Relaxed crystal structures

K2Cd3F8 (R-3m), relaxed in r2SCAN:
{"group": "R-3m", "cell": {"a": 6.88, "c": 17.417}, "sites": [["K", "6c", 0, 0, 0.3543], ["Cd", "9d", 0.5, 0, 0.5], ["F", "6c", 0, 0, 0.1032], ["F", "18h", 0.1475, 0.8525, 0.2353]]}

Na2Cd3F8 (R-3m), relaxed in r2SCAN:
{"group": "R-3m", "cell": {"a": 6.673, "c": 15.957}, "sites": [["Na", "6c", 0, 0, 0.3538], ["Cd", "9d", 0.5, 0, 0.5], ["F", "6c", 0, 0, 0.0961], ["F", "18h", 0.1525, 0.8475, 0.2447]]}

Ca2Pd3O8 (R-3m), relaxed in r2SCAN:
{"group": "R-3m", "cell": {"a": 6.118, "c": 15.476}, "sites": [["Ca", "6c", 0, 0, 0.3531], ["Pd", "9d", 0.5, 0, 0.5], ["O", "6c", 0, 0, 0.103], ["O", "18h", 0.1499, 0.8501, 0.2375]]}

Na2Cd3Cl8 (R-3m), relaxed in r2SCAN:
{"group": "R-3m", "cell": {"a": 7.672, "c": 19.871}, "sites": [["Na", "6c", 0, 0, 0.3421], ["Cd", "9d", 0.5, 0, 0.5], ["Cl", "6c", 0, 0, 0.0933], ["Cl", "18h", 0.1587, 0.8413, 0.2425]]}

Ca2Pb3O8 (R-3m), relaxed in r2SCAN:
{"group": "R-3m", "cell": {"a": 6.545, "c": 16.132}, "sites": [["Ca", "6c", 0, 0, 0.354], ["Pb", "9d", 0.5, 0, 0.5], ["O", "6c", 0, 0, 0.0965], ["O", "18h", 0.1519, 0.8481, 0.2429]]}

Ca2Sn3O8 (R-3m), relaxed in r2SCAN:
{"group": "R-3m", "cell": {"a": 6.279, "c": 15.902}, "sites": [["Ca", "6c", 0, 0, 0.3539], ["Sn", "9d", 0.5, 0, 0.5], ["O", "6c", 0, 0, 0.0995], ["O", "18h", 0.1512, 0.8488, 0.2386]]}
